Relaxed surfaces of Fe3Si (Fm-3m)

Miller indices refer to the conventional cell with roughly a = 5.7 Å. A slab's termination, or an adsorbate's site, needn't be the most stable one. Unless it was free, the lattice is the bulk crystal's, which may come from another functional.

A (110) slab (15 Fe and 5 Si atoms, net moment 29.9 μB), relaxed in RPBE:
20
Lattice="3.9932 0 0 0 5.6473 0 0 0 22.1264" pbc="T T F"
Fe 0 0 7.029
Fe 1.997 1.458 7.063
Si 0 2.824 7.052
Fe 1.997 4.189 7.063
Fe 0 1.399 9.039
Fe 0 4.249 9.039
Si 1.997 0 9.066
Fe 1.997 2.824 9.077
Fe 0 0 11.063
Fe 1.997 1.413 11.063
Si 0 2.824 11.063
Fe 1.997 4.234 11.063
Fe 1.997 2.824 13.049
Si 1.997 0 13.061
Fe 0 1.399 13.087
Fe 0 4.249 13.087
Fe 0 0 15.097
Fe 1.997 1.458 15.063
Si 0 2.824 15.075
Fe 1.997 4.189 15.063

A (110) slab with O added as an adsorbate (30 Fe, 1 O and 10 Si atoms, net moment 60.4 μB), relaxed in RPBE with the first 24 atoms held:
41
Lattice="3.9932 5.6473 0 -3.9932 5.6473 0 0 0 22.1264" pbc="T T F"
Fe 0 0 5.779
Si 0 2.824 5.802
Fe -1.997 4.189 5.813
Fe 1.997 4.189 5.813
Fe 0 5.647 5.779
Fe -1.997 7.105 5.813
Fe 1.997 7.105 5.813
Si 0 8.471 5.802
Fe 0 1.399 7.789
Fe -1.997 2.824 7.827
Fe 1.997 2.824 7.827
Fe 0 4.249 7.789
Si -1.997 5.647 7.816
Si 1.997 5.647 7.816
Fe 0 7.046 7.789
Fe 0 9.896 7.789
Fe 0 0 9.813
Si 0 2.824 9.813
Fe -1.997 4.234 9.813
Fe 1.997 4.234 9.813
Fe 0 5.647 9.813
Fe -1.997 7.06 9.813
Fe 1.997 7.06 9.813
Si 0 8.471 9.813
Fe -0.015 1.386 11.837
Fe 1.986 2.822 11.816
Fe -0.006 4.262 11.837
Si -2.007 5.647 11.802
Si 1.986 5.647 11.793
Fe -0.006 7.033 11.837
Fe 1.986 8.473 11.816
Fe -0.015 9.908 11.837
Si -0.022 2.825 13.79
Fe -2.018 4.241 13.808
Fe -2.018 7.053 13.809
Si -0.022 8.469 13.79
Fe 1.976 4.099 13.893
Fe 0.018 5.648 13.907
Fe 3.929 5.647 13.908
Fe 1.976 7.196 13.893
O 1.982 5.647 14.969

A (110) slab (30 Fe and 10 Si atoms, net moment 60.4 μB), relaxed in RPBE with the first 24 atoms held:
40
Lattice="3.9932 5.6473 0 -3.9932 5.6473 0 0 0 22.1264" pbc="T T F"
Fe 0 0 5.779
Si 0 2.824 5.802
Fe -1.997 4.189 5.813
Fe 1.997 4.189 5.813
Fe 0 5.647 5.779
Fe -1.997 7.105 5.813
Fe 1.997 7.105 5.813
Si 0 8.471 5.802
Fe 0 1.399 7.789
Fe -1.997 2.824 7.827
Fe 1.997 2.824 7.827
Fe 0 4.249 7.789
Si -1.997 5.647 7.816
Si 1.997 5.647 7.816
Fe 0 7.046 7.789
Fe 0 9.896 7.789
Fe 0 0 9.813
Si 0 2.824 9.813
Fe -1.997 4.234 9.813
Fe 1.997 4.234 9.813
Fe 0 5.647 9.813
Fe -1.997 7.06 9.813
Fe 1.997 7.06 9.813
Si 0 8.471 9.813
Fe -0.001 1.399 11.838
Fe -1.997 2.825 11.799
Fe 1.996 2.822 11.799
Fe 0.001 4.248 11.838
Si -1.997 5.647 11.807
Si 1.996 5.647 11.817
Fe 0.001 7.046 11.838
Fe -0.001 9.896 11.838
Si -0.001 2.824 13.829
Fe -1.998 4.197 13.812
Fe 1.996 4.179 13.817
Fe 0.006 5.648 13.846
Fe 3.986 5.647 13.846
Fe -1.998 7.098 13.813
Fe 1.996 7.115 13.818
Si -0.001 8.471 13.829
